Relaxed point defects in Ge2TeSe7Li8 (Pm)

Each is one defect in a periodic cell, named by the atoms that it adds and removes. Nearby atoms may have rearranged, and its site needn't be the most stable one. Unless it was free, the lattice is the bulk crystal's, which may come from another functional.

One Se vacancy (Ge6Li24Se20Te3, charge +2), loosely relaxed in r2SCAN+rVV10:
53
Lattice="-6.2231 0 -8.1257 -6.1574 -8.2929 -0.0003 -6.0917 8.2929 8.125" pbc="T T T"
Li -10.742 -6.334 -6.436
Se -12.02 -4.146 -6.19
Li -7.775 -2.611 -5.901
Te -6.537 -0.003 -5.786
Se -9.559 2.13 -4.161
Se -9.58 -6.193 -4.148
Ge -10.838 -4.173 -4.124
Se -9.52 -2.205 -4.144
Li -7.92 -5.52 -2.435
Li -13.798 -2.298 -2.368
Li -7.696 -2.21 -2.35
Li -7.725 2.327 -2.354
Se -12.061 -4.164 -2.114
Se -5.91 -4.102 -2.139
Se -6.451 0.026 -2.063
Se -12.06 4.108 -2.147
Se -12.56 -0.034 -2.022
Li -4.695 -1.769 -1.903
Li -10.771 1.794 -1.865
Li -4.71 1.836 -1.883
Li -10.575 6.108 -1.886
Li -10.779 -1.87 -1.846
Se -8.902 -6.246 -0.11
Se -8.932 -2.053 -0.103
Se -15.083 -2.018 -0.069
Se -2.762 -2.034 -0.116
Ge -7.733 0.004 -0.051
Se -15.046 2.048 -0.079
Se -8.956 2.036 -0.108
Ge -13.819 -0.003 -0.016
Ge -1.898 0.005 0.459
Li -10.673 -1.895 1.713
Li -10.669 1.869 1.715
Li -4.593 1.958 1.743
Li -10.703 6.33 1.682
Li -4.576 -1.93 1.784
Se -11.957 4.117 1.91
Se -5.802 4.168 1.921
Li -7.691 -2.434 2.14
Li -7.701 2.484 2.115
Te -6.411 0.016 2.178
Li -13.849 2.418 2.192
Li -7.703 5.838 2.169
Li -7.72 -5.69 2.26
Te -12.561 -0.008 2.258
Ge -10.762 4.176 3.949
Se -9.444 -2.177 3.98
Se -9.446 2.209 3.985
Ge -4.585 4.135 3.95
Se -9.518 6.199 3.964
Li -7.546 2.18 5.728
Li -7.848 5.506 5.668
Li -10.509 2.18 6.254

One Se vacancy (Ge6Li24Se20Te3, charge -2), relaxed in r2SCAN+rVV10:
53
Lattice="-6.2231 0 -8.1257 -6.1574 -8.2929 -0.0003 -6.0917 8.2929 8.125" pbc="T T T"
Li -10.773 -6.439 -6.512
Se -12.032 -4.112 -6.158
Li -7.79 -2.417 -6.134
Te -6.582 0.023 -5.957
Li -13.644 -5.843 -5.475
Se -9.531 -6.16 -4.226
Se -9.428 -2.213 -4.159
Ge -10.762 -4.145 -4.136
Se -9.504 2.198 -4.108
Se -12.549 -0.017 -2.542
Li -13.823 -2.281 -2.272
Li -7.736 -2.301 -2.262
Se -6.046 -4.239 -2.204
Se -6.481 -0.026 -2.176
Li -7.722 2.264 -2.223
Se -12.006 -4.201 -2.118
Li -4.697 1.72 -2.119
Se -12.139 4.143 -2.148
Li -10.775 -1.752 -1.956
Li -4.722 -1.882 -1.87
Li -10.839 1.798 -1.87
Li -16.957 -1.841 -1.733
Se -15.069 -2.142 -0.053
Se -9.059 -1.998 -0.063
Se -2.955 -1.933 -0.071
Ge -13.65 -0.04 -0.06
Se -15.099 2.035 -0.141
Se -9.006 2.072 -0.071
Ge -7.626 0.023 0.034
Ge -1.973 0.375 0.012
Li -10.694 6.44 1.691
Li -10.721 -1.765 1.842
Li -4.58 -1.824 1.816
Li -10.731 1.85 1.781
Li -4.582 1.832 1.894
Se -11.983 4.148 1.934
Li -13.886 2.427 1.983
Se -5.761 4.151 1.955
Li -7.755 -2.413 2.14
Li -7.745 2.484 2.142
Li -7.703 5.897 2.174
Te -12.622 0.047 2.619
Te -6.496 0.019 2.575
Se -9.474 2.215 4
Ge -10.783 4.176 3.987
Ge -4.596 4.179 4.033
Se -9.495 6.152 4.001
Se -9.432 -2.17 4.058
Li -13.29 1.884 4.881
Li -7.64 2.215 5.772
Li -7.675 6.119 5.889
Se -12.555 0.014 6.34
Li -10.728 1.827 6.324

One Te vacancy (Ge6Li24Se21Te2, charge -2), relaxed in r2SCAN+rVV10:
53
Lattice="-6.2231 0 -8.1257 -6.1574 -8.2929 -0.0003 -6.0917 8.2929 8.125" pbc="T T T"
Li -10.748 -6.448 -6.467
Se -12.023 -4.166 -6.245
Li -7.76 -2.543 -6.095
Te -6.517 -0.045 -5.993
Se -9.552 -6.291 -4.154
Ge -10.799 -4.227 -4.154
Se -9.437 -2.247 -4.166
Se -9.507 2.28 -4.162
Li -7.67 -5.931 -2.338
Li -7.675 -2.417 -2.271
Li -13.846 -2.164 -2.319
Li -7.708 2.336 -2.335
Se -12.077 -4.147 -2.12
Se -6.5 -0.012 -2.081
Se -12.098 4.157 -2.071
Li -10.758 -1.868 -1.958
Li -4.661 -1.883 -1.982
Se -12.456 -0.031 -1.988
Li -4.673 1.809 -1.913
Li -10.796 1.876 -1.882
Se -5.932 -4.154 -1.787
Li -16.95 -1.803 -1.754
Se -2.858 -2.011 -0.162
Se -9.023 -6.274 -0.119
Se -15.054 -2.07 -0.097
Ge -1.603 -0.005 -0.084
Se -15.056 1.84 -0.08
Se -8.943 2.045 -0.065
Se -9.021 -1.974 -0.045
Ge -7.708 0.016 -0.042
Ge -13.541 -0.1 0.263
Li -4.505 -1.959 1.736
Li -10.781 -1.834 1.734
Li -4.558 2.037 1.746
Se -12.089 4.032 1.726
Li -10.693 6.236 1.721
Li -10.656 2.025 1.79
Se -5.898 4.262 1.986
Li -7.697 -5.84 2.082
Li -14 2.525 2.068
Li -7.851 5.87 2.141
Li -7.727 -2.449 2.197
Te -6.351 0.007 2.152
Li -7.751 2.441 2.28
Se -9.406 6.48 3.944
Se -9.572 -1.961 3.986
Se -9.491 1.837 4
Ge -10.754 4.144 4.046
Ge -4.627 4.266 4.045
Li -7.663 6.035 5.699
Li -7.655 2.1 5.794
Se -12.524 0.033 6.08
Li -10.7 1.887 6.288

One Te vacancy (Ge6Li24Se21Te2, charge +1, atomic moments summing to 0.6 μB), loosely relaxed in r2SCAN+rVV10:
53
Lattice="-6.2231 0 -8.1257 -6.1574 -8.2929 -0.0003 -6.0917 8.2929 8.125" pbc="T T T"
Li -10.778 -6.414 -6.412
Se -12.011 -4.161 -6.165
Li -7.772 -2.426 -5.991
Te -6.519 0.003 -5.954
Se -9.536 2.198 -4.151
Se -9.546 -6.21 -4.136
Ge -10.799 -4.187 -4.12
Se -9.491 -2.214 -4.144
Li -13.84 -2.342 -2.374
Li -7.676 2.281 -2.384
Li -7.717 -5.98 -2.343
Li -7.682 -2.315 -2.347
Se -12.053 -4.169 -2.117
Se -5.904 -4.161 -2.068
Se -12.575 -0.009 -2.107
Se -12.058 4.157 -2.061
Se -6.446 -0.013 -2.046
Li -10.774 -1.872 -1.916
Li -10.778 1.85 -1.897
Li -4.648 1.814 -1.853
Li -16.979 -1.804 -1.846
Li -4.659 -1.839 -1.823
Se -8.969 -6.247 -0.103
Se -15.083 -2.045 -0.089
Se -8.961 -2.014 -0.096
Se -2.808 -2.039 -0.093
Ge -13.833 -0.014 -0.097
Ge -1.596 0.007 -0.068
Se -15.07 2.019 -0.088
Se -8.939 2.022 -0.107
Ge -7.692 -0.005 -0.034
Li -10.605 -2.032 1.736
Li -4.542 1.947 1.729
Li -10.593 2.052 1.723
Li -10.731 6.387 1.717
Li -4.521 -1.917 1.754
Se -11.997 4.099 2.006
Se -5.852 4.215 2.025
Li -7.714 -5.815 2.136
Li -14.053 2.689 2.148
Li -7.895 5.628 2.15
Li -7.686 -2.472 2.168
Te -6.423 0.004 2.177
Li -7.685 2.424 2.162
Se -9.49 -2.101 3.994
Se -9.483 2.145 3.988
Se -9.503 6.159 4
Ge -10.76 4.146 4.056
Ge -4.592 4.179 4.061
Li -7.615 2.318 5.762
Li -7.647 5.98 5.795
Se -12.559 0.003 6.041
Li -10.756 1.82 6.28

One Te vacancy (Ge6Li24Se21Te2, charge -1, atomic moments summing to 0.6 μB), loosely relaxed in r2SCAN+rVV10:
53
Lattice="-6.2231 0 -8.1257 -6.1574 -8.2929 -0.0003 -6.0917 8.2929 8.125" pbc="T T T"
Li -10.745 -6.434 -6.456
Se -12.035 -4.163 -6.213
Li -7.776 -2.516 -6.064
Te -6.511 -0.041 -5.989
Se -9.458 -2.236 -4.167
Se -9.522 2.266 -4.162
Se -9.556 -6.267 -4.142
Ge -10.805 -4.212 -4.145
Li -7.692 -5.965 -2.355
Li -7.707 2.334 -2.352
Li -7.689 -2.366 -2.308
Li -13.845 -2.177 -2.329
Se -12.077 -4.142 -2.128
Se -6.484 -0.003 -2.064
Se -12.097 4.156 -2.08
Se -5.914 -4.16 -1.965
Se -12.488 -0.021 -1.997
Li -10.767 -1.848 -1.947
Li -4.671 -1.847 -1.923
Li -4.673 1.829 -1.887
Li -10.795 1.857 -1.895
Li -16.942 -1.81 -1.776
Se -8.993 -6.262 -0.117
Se -15.057 -2.051 -0.1
Se -8.993 -1.996 -0.066
Se -2.847 -2.018 -0.143
Ge -1.598 -0.002 -0.085
Se -15.039 1.879 -0.064
Se -8.947 2.04 -0.081
Ge -7.715 0.011 -0.042
Ge -13.535 -0.087 0.264
Li -10.754 -1.858 1.713
Li -4.524 -1.939 1.742
Li -10.653 1.976 1.75
Li -4.557 2.02 1.736
Li -10.699 6.279 1.669
Se -12.053 4.035 1.898
Se -5.883 4.262 1.985
Li -7.704 -5.84 2.11
Li -14.003 2.506 2.106
Li -7.843 5.841 2.112
Li -7.728 -2.454 2.198
Te -6.389 0.021 2.165
Li -7.728 2.47 2.221
Se -9.555 -1.992 3.982
Se -9.49 2.003 3.999
Ge -10.755 4.127 4.04
Ge -4.623 4.252 4.04
Se -9.472 6.271 3.957
Li -7.659 5.998 5.733
Li -7.623 2.147 5.824
Se -12.539 0.014 6.057
Li -10.691 1.839 6.32

One Ge vacancy (Ge5Li24Se21Te3, charge -4), loosely relaxed in r2SCAN+rVV10:
53
Lattice="-6.2231 0 -8.1257 -6.1574 -8.2929 -0.0003 -6.0917 8.2929 8.125" pbc="T T T"
Li -10.803 -6.535 -6.263
Li -7.772 -2.19 -6.262
Se -12.105 -4.274 -6.124
Te -6.437 -0.039 -5.579
Se -9.576 -2.141 -4.187
Se -9.575 2.102 -4.179
Se -9.47 -6.038 -4.091
Ge -10.846 -4.139 -4.134
Li -7.674 2.226 -2.482
Li -7.715 -2.312 -2.438
Li -13.868 -2.219 -2.318
Se -6.001 -4.208 -2.224
Se -12.186 -4.11 -2.168
Li -7.71 -6.281 -2.082
Se -12.589 0.042 -2.063
Se -12.024 4.184 -2.086
Se -6.466 -0.008 -2.03
Li -10.827 -1.842 -1.948
Li -10.794 1.865 -1.896
Li -4.559 1.931 -1.773
Li -4.576 -1.98 -1.747
Se -9.055 -5.746 -0.121
Se -2.886 -2.533 -0.11
Se -15.12 -2.035 -0.075
Se -9.032 -1.955 -0.117
Se -15.159 1.957 -0.066
Se -8.973 2.056 -0.088
Ge -13.806 -0.002 0.047
Ge -7.709 0.019 -0.027
Li -4.502 -2.091 1.583
Li -4.481 1.965 1.574
Li -7.722 -6.19 1.849
Li -10.737 -1.858 1.803
Li -10.704 1.906 1.809
Se -11.898 4.173 1.936
Li -10.704 6.51 1.851
Li -7.757 -2.64 2.01
Se -5.878 4.189 2.03
Li -7.682 2.429 2.138
Li -13.941 2.652 2.115
Te -6.404 -0.05 2.182
Li -7.747 5.87 2.19
Te -12.674 0.044 2.468
Se -9.37 -2.255 3.937
Se -9.366 2.203 3.989
Ge -4.585 4.107 4.027
Ge -10.717 4.163 4.003
Se -9.373 6.086 4.062
Se -12.353 0.002 5.593
Li -7.662 2.41 5.903
Li -7.622 6.29 6.087
Li -10.718 -1.728 6.179
Li -10.764 1.786 6.191

One Ge vacancy (Ge5Li24Se21Te3, charge -3, atomic moments summing to 0.6 μB), loosely relaxed in r2SCAN+rVV10:
53
Lattice="-6.2231 0 -8.1257 -6.1574 -8.2929 -0.0003 -6.0917 8.2929 8.125" pbc="T T T"
Li -10.841 -6.567 -6.416
Se -12.042 -4.247 -6.188
Te -6.665 -0.121 -6.177
Li -7.793 -2.523 -6.046
Se -9.581 2.099 -4.179
Se -9.627 -6.234 -4.094
Ge -10.866 -4.23 -4.135
Se -9.53 -2.263 -4.136
Li -7.73 2.256 -2.431
Li -7.701 -2.388 -2.327
Li -13.871 -2.198 -2.346
Se -12.232 -4.118 -2.199
Li -7.71 -6.286 -2.055
Se -5.897 -4.183 -2.085
Se -12.553 0.028 -2.072
Se -6.455 0.014 -2.081
Se -12.015 4.2 -2.068
Li -10.838 -1.894 -1.937
Li -10.799 1.87 -1.898
Li -4.552 -1.837 -1.706
Li -4.614 1.968 -1.705
Se -9.08 -5.643 -0.125
Se -15.079 -2.027 -0.092
Se -9.03 -1.917 -0.126
Ge -7.733 0.048 -0.082
Se -15.072 1.988 -0.051
Se -8.995 2.069 -0.084
Se -2.733 -2.144 -0.046
Ge -13.733 -0.009 0.065
Li -4.499 2.011 1.571
Li -4.451 -2.012 1.655
Li -10.776 6.402 1.709
Li -10.735 -1.89 1.795
Li -7.771 -6.006 1.869
Li -10.679 1.854 1.877
Li -7.74 -2.636 1.987
Se -11.947 4.079 2.03
Te -6.397 -0.024 2.137
Li -7.681 2.445 2.134
Se -5.913 4.206 2.065
Li -13.929 2.436 2.249
Li -7.791 5.888 2.228
Te -12.641 -0.003 2.507
Se -9.352 -2.25 3.918
Se -9.312 2.271 4.018
Ge -4.579 4.125 4.034
Se -9.512 6.22 4.031
Ge -10.714 4.192 4.071
Se -12.317 0.027 5.563
Li -7.591 2.363 5.895
Li -7.581 6.303 5.957
Li -10.699 -1.706 6.188
Li -10.7 1.763 6.218

One interstitial Se atom (Ge6Li24Se22Te3, charge -2), loosely relaxed in r2SCAN+rVV10:
55
Lattice="-6.2231 0 -8.1257 -6.1574 -8.2929 -0.0003 -6.0917 8.2929 8.125" pbc="T T T"
Li -10.824 -6.298 -6.413
Se -12.083 -4.035 -6.189
Li -7.807 -2.49 -6.029
Te -6.599 0.036 -5.809
Se -9.646 -6.011 -4.15
Se -9.483 -2.115 -4.195
Se -9.473 2.288 -4.209
Ge -10.884 -4.013 -4.115
Se -12.493 0.052 -3.033
Li -7.712 -6.139 -2.431
Li -7.689 -2.249 -2.399
Li -13.822 -2.021 -2.389
Se -6.379 0.035 -2.378
Li -7.673 2.345 -2.418
Se -12.112 4.136 -2.168
Se -6 -4.217 -2.131
Se -12.157 -4.007 -2.135
Li -4.699 -1.831 -1.933
Li -10.82 -1.636 -1.896
Li -10.801 1.714 -1.907
Li -4.723 1.919 -1.921
Li -16.897 -1.944 -1.794
Se -8.822 -2.04 -0.177
Se -8.822 2.144 -0.197
Se -9 -6.273 -0.148
Se -2.854 -2.014 -0.119
Ge -7.485 0.051 -0.141
Se -15.032 2.046 -0.055
Se -15.042 -1.97 -0.017
Se -11.659 0.003 -0.01
Ge -1.582 0.002 0.049
Ge -13.897 0.038 0.624
Li -10.756 -1.745 1.605
Li -10.74 1.784 1.554
Li -4.57 -1.795 1.764
Li -4.569 1.935 1.755
Li -10.736 6.378 1.763
Se -12.007 4.091 1.929
Se -5.816 4.212 1.94
Li -7.747 -5.709 2.052
Li -7.764 -2.334 2.113
Li -7.752 2.471 2.094
Li -13.958 2.57 2.249
Li -7.75 5.761 2.235
Te -6.474 0.068 2.432
Te -13.284 0.031 3.142
Se -9.548 2.065 3.939
Se -9.528 -2.052 3.977
Ge -10.823 4.035 4
Ge -4.59 4.222 3.979
Se -9.517 5.985 3.992
Li -7.587 2.121 5.702
Li -7.61 6.052 5.752
Se -12.354 -0.03 6.322
Li -10.667 1.872 6.299

One interstitial Se atom (Ge6Li24Se22Te3, charge -1, atomic moments summing to 0.6 μB), loosely relaxed in r2SCAN+rVV10:
55
Lattice="-6.2231 0 -8.1257 -6.1574 -8.2929 -0.0003 -6.0917 8.2929 8.125" pbc="T T T"
Li -10.827 -6.304 -6.409
Se -12.056 -4.051 -6.173
Li -7.772 -2.488 -6.022
Te -6.555 0.031 -5.838
Se -9.448 -2.174 -4.177
Se -9.456 2.315 -4.198
Se -9.636 -6.079 -4.136
Ge -10.86 -4.066 -4.108
Se -12.475 0.046 -2.972
Li -7.704 -6.103 -2.41
Li -7.677 -2.27 -2.356
Li -13.828 -2.063 -2.398
Li -7.669 2.357 -2.384
Se -6.387 0.035 -2.18
Se -12.106 4.147 -2.174
Se -5.971 -4.201 -2.13
Se -12.123 -4.028 -2.12
Li -10.798 1.822 -1.971
Li -4.676 -1.854 -1.896
Li -10.796 -1.728 -1.945
Li -4.695 1.928 -1.869
Li -16.931 -1.91 -1.812
Se -11.789 0.035 -0.223
Se -8.969 -6.26 -0.12
Se -8.864 -2.024 -0.12
Se -2.83 -2.013 -0.099
Ge -7.621 0.048 -0.095
Se -15.08 2.054 -0.06
Se -8.867 2.118 -0.147
Se -15.078 -1.99 -0.038
Ge -1.583 0.007 0.048
Ge -13.984 0.035 0.553
Li -10.833 -1.699 1.606
Li -10.821 1.758 1.582
Li -4.532 -1.834 1.774
Li -4.536 1.971 1.752
Li -10.743 6.362 1.752
Se -11.993 4.091 1.929
Se -5.807 4.221 1.924
Li -7.712 -5.727 2.079
Li -7.735 2.492 2.126
Li -7.756 -2.364 2.163
Li -13.957 2.57 2.249
Li -7.757 5.757 2.225
Te -6.434 0.065 2.282
Te -13.091 0.021 2.987
Se -9.528 2.083 3.947
Se -9.534 -2.025 3.979
Ge -10.807 4.058 3.994
Ge -4.59 4.244 3.967
Se -9.516 6.034 3.99
Li -7.597 2.155 5.701
Li -7.619 6.045 5.755
Se -12.413 -0.019 6.292
Li -10.695 1.861 6.283

One interstitial Te atom (Ge6Li24Se21Te4, charge -2), loosely relaxed in r2SCAN+rVV10:
55
Lattice="-6.2231 0 -8.1257 -6.1574 -8.2929 -0.0003 -6.0917 8.2929 8.125" pbc="T T T"
Li -10.785 -6.507 -6.284
Se -12.09 -4.241 -6.019
Li -13.906 -5.928 -5.867
Li -7.681 -2.564 -5.847
Te -6.512 -0.082 -5.578
Se -9.494 -6.171 -4.109
Se -9.506 -2.222 -4.103
Se -9.515 2.046 -4.131
Ge -10.797 -4.205 -4.038
Li -7.65 -6.014 -2.419
Li -13.809 -2.358 -2.323
Li -7.736 -2.331 -2.282
Li -7.706 2.295 -2.324
Se -5.939 -4.175 -2.205
Se -12.579 -0.048 -2.225
Se -6.562 -0.002 -2.213
Se -12.027 4.111 -2.18
Li -4.708 -1.802 -2.097
Se -12.029 -4.207 -2.026
Li -10.786 -1.837 -1.882
Li -10.777 1.774 -1.873
Li -4.513 1.695 -1.781
Se -8.721 -5.807 -0.083
Te -2.71 -3.313 -0.083
Se -15.111 -2.14 -0.116
Se -9.006 -2.006 -0.069
Se -3.411 -0.784 -0.145
Ge -1.239 0.346 -0.069
Se -15.172 1.813 -0.072
Se -8.974 2.047 -0.067
Ge -13.696 -0.147 -0.018
Ge -7.666 0.007 -0.021
Li -4.403 1.757 1.65
Li -10.677 6.404 1.747
Li -4.549 -1.988 1.819
Li -10.681 -1.906 1.82
Li -10.656 1.788 1.816
Se -5.74 4.079 1.918
Se -11.882 4.076 1.972
Li -7.711 -2.511 2.084
Li -13.876 2.432 2.117
Li -7.671 2.438 2.137
Li -7.665 5.761 2.092
Te -6.487 -0.022 2.354
Te -12.603 -0.057 2.493
Se -9.361 -2.294 3.976
Se -9.358 2.136 4.018
Ge -4.537 4.045 3.971
Ge -10.664 4.098 3.996
Se -9.362 6.069 3.956
Se -12.499 -0.005 5.63
Li -7.608 2.258 5.849
Li -7.573 5.99 5.763
Li -10.696 -1.812 6.164
Li -10.731 1.781 6.173

One interstitial Ge atom (Ge7Li24Se21Te3, charge +4), loosely relaxed in r2SCAN+rVV10:
55
Lattice="-6.2231 0 -8.1257 -6.1574 -8.2929 -0.0003 -6.0917 8.2929 8.125" pbc="T T T"
Li -10.788 -6.505 -6.3
Se -11.991 -4.261 -6.14
Li -7.811 -2.477 -5.99
Te -6.566 -0.045 -5.852
Se -9.536 -2.22 -4.162
Se -9.524 -6.235 -4.108
Ge -10.778 -4.242 -4.087
Se -9.525 2.27 -4.111
Li -7.726 -5.997 -2.365
Li -7.753 -2.263 -2.377
Li -7.595 2.284 -2.309
Li -13.881 -2.727 -2.191
Se -5.902 -4.115 -2.072
Se -12.643 0.038 -2.137
Se -11.964 -4.236 -2.025
Li -10.802 -1.959 -1.97
Se -6.441 -0.009 -1.976
Se -12.006 4.327 -2.018
Li -4.57 1.784 -1.839
Li -10.784 1.964 -1.822
Li -4.614 -1.771 -1.725
Se -8.902 -6.258 -0.101
Se -2.727 -2.067 -0.128
Se -15.171 -2.02 -0.149
Se -9.034 -2.02 -0.112
Ge -7.863 0.002 -0.119
Se -15.207 2.068 -0.063
Se -8.981 2.069 -0.069
Ge -14.043 0.039 -0.049
Ge -1.53 -0.003 -0.015
Li -10.756 6.477 1.615
Li -4.431 -2.176 1.701
Li -4.418 2.11 1.674
Li -10.631 -1.78 1.784
Li -10.635 1.888 1.837
Li -7.669 -2.705 1.932
Se -11.93 4.121 1.933
Te -6.239 -0.004 2.038
Li -7.661 2.594 2.02
Se -5.767 4.281 1.969
Li -7.654 -5.888 2.107
Te -12.612 0.037 2.072
Li -7.774 5.899 2.086
Li -13.939 2.49 2.206
Se -9.125 -2.026 3.967
Se -9.169 1.993 4.028
Ge -11.1 4.623 4.008
Se -9.513 6.26 3.961
Ge -7.935 0.018 4.082
Ge -4.831 3.973 4.051
Li -7.628 6.175 5.758
Li -7.757 2.76 6.01
Se -12.516 0.065 6.075
Li -10.689 -1.649 6.171
Li -10.754 1.852 6.248

One interstitial Ge atom (Ge7Li24Se21Te3, charge +2), loosely relaxed in r2SCAN+rVV10:
55
Lattice="-6.2231 0 -8.1257 -6.1574 -8.2929 -0.0003 -6.0917 8.2929 8.125" pbc="T T T"
Li -10.801 -6.26 -6.478
Se -12.043 -3.997 -6.198
Te -6.557 0.138 -5.98
Li -7.847 -2.316 -5.936
Se -9.48 2.261 -4.282
Se -9.613 -6.061 -4.202
Ge -10.898 -4.085 -4.127
Se -9.613 -2.064 -4.027
Li -9.936 0.416 -2.616
Li -7.764 2.387 -2.452
Li -7.767 -6.044 -2.429
Li -7.796 -2.444 -2.298
Li -13.9 -2.312 -2.333
Se -5.981 -4.208 -2.207
Se -12.167 -4.188 -2.124
Se -6.668 -0.024 -2.145
Se -12.508 0.001 -2.014
Li -4.728 1.782 -1.978
Se -12.081 4.208 -2.037
Li -4.75 -1.89 -1.847
Li -17.002 -1.754 -1.767
Li -10.943 -2.075 -1.696
Se -9.073 -6.227 -0.206
Ge -7.772 -0.046 -0.076
Ge -1.655 0.053 -0.07
Se -15.057 2.024 -0.143
Se -9.087 2.03 -0.149
Se -15.088 -2.057 -0.033
Se -9.052 -2.035 0.001
Se -2.916 -1.964 -0.037
Ge -13.89 -0.042 -0.049
Ge -11.682 2.292 -0.015
Li -4.608 2.036 1.651
Li -10.815 -2.024 1.803
Li -4.593 -1.745 1.819
Li -10.707 6.558 1.771
Li -7.736 -5.68 1.943
Se -11.977 4.257 1.874
Li -7.861 2.687 2.123
Se -5.92 4.21 2.097
Te -6.595 0.141 2.197
Te -12.487 0.179 2.152
Li -9.675 0.528 2.164
Li -13.943 2.606 2.18
Li -7.754 -2.427 2.259
Li -7.734 5.973 2.289
Se -9.454 2.19 4.005
Ge -10.775 4.135 3.953
Se -9.545 6.155 4.031
Se -9.529 -2.083 4.052
Ge -4.604 4.169 4.084
Li -7.577 2.308 5.698
Li -7.729 6.011 5.861
Se -12.608 -0.007 6.064
Li -10.778 1.817 6.239

One interstitial Ge atom (Ge7Li24Se21Te3, charge +3, atomic moments summing to 0.6 μB), loosely relaxed in r2SCAN+rVV10:
55
Lattice="-6.2231 0 -8.1257 -6.1574 -8.2929 -0.0003 -6.0917 8.2929 8.125" pbc="T T T"
Li -10.847 -6.307 -6.499
Se -12.05 -4.028 -6.233
Li -7.86 -2.35 -6.036
Te -6.628 0.112 -6.005
Se -9.453 2.296 -4.352
Se -9.666 -6.148 -4.235
Ge -10.925 -4.159 -4.155
Se -9.55 -2.201 -4.078
Li -9.651 0.176 -3.033
Li -7.8 -6.096 -2.489
Li -7.799 2.456 -2.489
Se -6.035 -4.228 -2.252
Li -13.854 -2.283 -2.314
Li -7.848 -2.485 -2.219
Se -6.809 0.006 -2.167
Se -12.155 -4.172 -2.134
Li -4.785 1.735 -2.018
Li -4.843 -1.883 -1.854
Se -12.362 0.159 -1.929
Se -12.015 4.157 -1.904
Li -10.923 -2.048 -1.718
Li -16.979 -1.732 -1.689
Se -9.115 -6.244 -0.271
Se -2.987 -1.98 -0.073
Ge -1.717 0.028 -0.108
Ge -7.852 0.056 -0.064
Se -15.074 2.049 -0.133
Se -8.995 2.25 -0.132
Se -15.002 -2.007 -0.005
Se -9.125 -1.928 0.05
Ge -13.86 0.03 -0.048
Ge -11.453 2.276 0.018
Li -4.638 2.108 1.603
Li -10.705 6.602 1.748
Li -7.747 -5.678 1.834
Li -10.875 -2.012 1.819
Li -4.61 -1.783 1.816
Se -11.927 4.257 1.786
Te -12.34 0.391 2.099
Li -7.748 -2.463 2.237
Te -6.585 0.156 2.166
Li -14.002 2.695 2.166
Li -7.885 2.658 2.2
Se -5.992 4.261 2.22
Li -7.786 6.018 2.333
Li -9.462 0.128 2.692
Ge -10.795 4.146 3.937
Se -9.467 2.21 4.05
Se -9.606 6.189 4.04
Se -9.515 -2.113 4.11
Ge -4.606 4.141 4.137
Li -7.585 2.339 5.747
Li -7.784 5.969 5.879
Se -12.626 -0.057 6.046
Li -10.819 1.822 6.261

One interstitial Ge atom (Ge7Li24Se21Te3, charge +1, atomic moments summing to 0.6 μB), loosely relaxed in r2SCAN+rVV10:
55
Lattice="-6.2231 0 -8.1257 -6.1574 -8.2929 -0.0003 -6.0917 8.2929 8.125" pbc="T T T"
Li -10.812 -6.306 -6.438
Se -12.037 -4.033 -6.196
Te -6.583 0.111 -5.958
Li -7.893 -2.325 -5.948
Se -9.58 -6.065 -4.193
Se -9.47 2.286 -4.234
Ge -10.892 -4.101 -4.122
Se -9.601 -2.089 -4.026
Li -10.019 0.449 -2.582
Li -7.766 -6.003 -2.396
Li -13.903 -2.321 -2.351
Li -7.765 2.341 -2.378
Li -7.768 -2.382 -2.291
Se -6.586 -0.033 -2.269
Se -5.966 -4.175 -2.187
Se -12.165 -4.202 -2.127
Se -12.153 4.248 -2.082
Se -12.569 -0.049 -2.039
Li -4.728 1.756 -1.992
Li -4.749 -1.833 -1.898
Li -17.002 -1.746 -1.798
Li -10.922 -2.093 -1.669
Se -9.089 -6.226 -0.183
Se -15.107 -2.054 -0.052
Se -2.936 -1.962 -0.062
Ge -7.654 -0.024 -0.076
Ge -1.664 0.057 -0.075
Se -15.131 1.993 -0.128
Se -9.16 2.152 -0.11
Se -8.997 -2.068 -0.019
Ge -13.877 -0.03 -0.04
Ge -11.604 2.45 0.009
Li -10.784 -2.047 1.741
Li -4.62 1.958 1.711
Li -4.617 -1.748 1.825
Li -10.714 6.555 1.753
Se -12.03 4.287 1.93
Li -7.753 -5.685 1.967
Li -9.645 0.514 2.11
Li -13.937 2.552 2.145
Li -7.824 2.619 2.121
Se -5.905 4.185 2.055
Li -7.737 -2.411 2.221
Te -12.494 0.14 2.156
Li -7.723 5.943 2.24
Te -6.555 0.1 2.381
Se -9.526 -2.079 4.021
Se -9.462 2.192 4.002
Ge -10.759 4.152 3.969
Se -9.52 6.166 3.996
Ge -4.624 4.19 4.064
Li -7.589 2.272 5.737
Li -7.747 6.059 5.833
Se -12.619 0.02 6.053
Li -10.786 1.835 6.239
